Relaxed surfaces of Cu2V2O7 (Fdd2)

Miller indices refer to the conventional cell with roughly a = 20.6 Å, b = 8.4 Å, c = 6.4 Å. A slab's termination, or an adsorbate's site, needn't be the most stable one. Unless it was free, the lattice is the bulk crystal's, which may come from another functional.

A (110) slab (12 Cu, 42 O and 12 V atoms), relaxed in r2SCAN:
66
Lattice="6.3714 0 0 0 11.1253 0 0 0 27.3727" pbc="T T F"
O 4.345 6.166 6.918
O 0 4.425 7.145
O 5.886 1.289 7.433
Cu 1.654 3.951 7.653
V 4.881 4.976 7.807
O 3.507 3.816 7.964
V 0.008 1.494 8.919
O 1.46 2.559 8.923
Cu 3.287 2.566 9.461
O 5.326 5.624 9.456
O 0.481 11.037 9.614
O 5.088 2.219 9.82
O 5.084 8.976 10.21
O 1.447 8.456 10.591
Cu 3.301 8.826 10.68
V 0.159 9.678 10.67
O 3.411 6.894 11.024
V 4.865 5.939 11.091
O 1.466 4.766 11.181
Cu 1.523 6.657 11.281
O 2.975 10.602 11.31
O 2.906 2.352 11.38
O 4.521 4.506 11.827
Cu 4.744 2.6 11.997
O 6.13 6.749 11.994
V 1.696 3.404 12.105
O 6.358 10.212 12.234
O 0.246 2.57 12.329
V 3.252 10.985 12.91
O 4.571 0.998 13.09
Cu 6.365 0.465 13.522
O 1.885 0.44 13.721
O 2.293 3.904 13.686
O 1.885 7.367 13.651
O 3.738 9.466 13.687
Cu 6.365 7.341 13.851
O 4.571 6.808 14.283
V 3.252 7.947 14.463
O 0.246 5.236 15.044
O 6.358 8.719 15.139
V 1.697 4.403 15.268
O 6.13 1.057 15.379
Cu 4.745 5.206 15.377
O 4.521 3.301 15.544
O 2.906 5.454 15.993
Cu 1.523 1.15 16.093
O 2.975 8.329 16.064
O 1.466 3.04 16.191
O 3.41 0.913 16.349
V 4.864 1.868 16.281
V 0.16 9.254 16.703
Cu 3.301 10.106 16.693
O 1.447 10.475 16.782
O 5.084 9.955 17.163
O 5.088 5.588 17.551
O 0.481 7.895 17.759
O 5.326 2.184 17.915
Cu 3.287 5.241 17.912
O 1.46 5.248 18.451
V 0.008 6.312 18.454
O 3.507 3.991 19.409
V 4.881 2.83 19.565
Cu 1.654 3.854 19.719
O 5.885 6.517 19.94
O 0.001 3.38 20.227
O 4.345 1.639 20.453

A (110) slab with H added as an adsorbate (12 Cu, 1 H, 42 O and 12 V atoms, net moment 1 μB), relaxed in r2SCAN with the first 34 atoms held:
67
Lattice="6.3714 0 0 0 11.1253 0 0 0 27.3727" pbc="T T F"
O 4.345 6.166 5.668
O 0 4.425 5.895
O 5.886 1.289 6.183
Cu 1.654 3.951 6.403
V 4.881 4.976 6.557
O 3.507 3.816 6.714
V 0.008 1.494 7.669
O 1.46 2.559 7.673
Cu 3.287 2.566 8.211
O 5.326 5.624 8.206
O 0.481 11.037 8.364
O 5.088 2.219 8.57
O 5.084 8.976 8.96
O 1.447 8.456 9.341
Cu 3.301 8.826 9.43
V 0.159 9.678 9.42
V 4.865 5.939 9.841
O 3.411 6.894 9.774
O 1.466 4.766 9.931
Cu 1.523 6.657 10.031
O 2.906 2.352 10.13
O 2.975 10.602 10.06
O 4.521 4.506 10.577
Cu 4.744 2.6 10.747
O 6.13 6.749 10.744
V 1.696 3.404 10.855
O 6.358 10.212 10.984
O 0.246 2.57 11.079
V 3.252 10.985 11.66
O 4.571 0.998 11.84
Cu 6.365 0.465 12.272
O 2.293 3.904 12.436
O 3.738 9.466 12.437
O 1.885 0.44 12.471
O 1.874 7.385 12.402
Cu 6.357 7.32 12.605
O 4.554 6.805 13.018
V 3.242 7.952 13.215
O 0.228 5.242 13.767
V 1.682 4.413 14.008
O 6.356 8.616 13.987
O 6.128 1.068 14.119
Cu 4.72 5.19 14.069
O 4.534 3.322 14.365
O 2.905 5.459 14.709
Cu 1.515 1.168 14.846
O 2.967 8.337 14.818
O 1.461 3.056 14.941
O 3.401 0.924 15.116
V 4.875 1.861 15.057
Cu 3.283 10.123 15.425
V 0.14 9.264 15.498
O 1.424 10.479 15.523
O 5.069 9.999 15.897
O 5.094 5.685 16.35
Cu 3.271 5.177 16.634
O 5.388 2.117 16.674
O 0.419 7.964 16.683
O 1.39 5.36 17.03
V 0.029 6.337 17.211
O 3.482 3.908 18.085
V 4.912 2.839 18.307
Cu 1.684 3.729 18.483
O 6.288 3.664 18.911
O 5.986 6.382 18.906
O 4.511 1.656 19.278
H 6.025 5.494 19.319
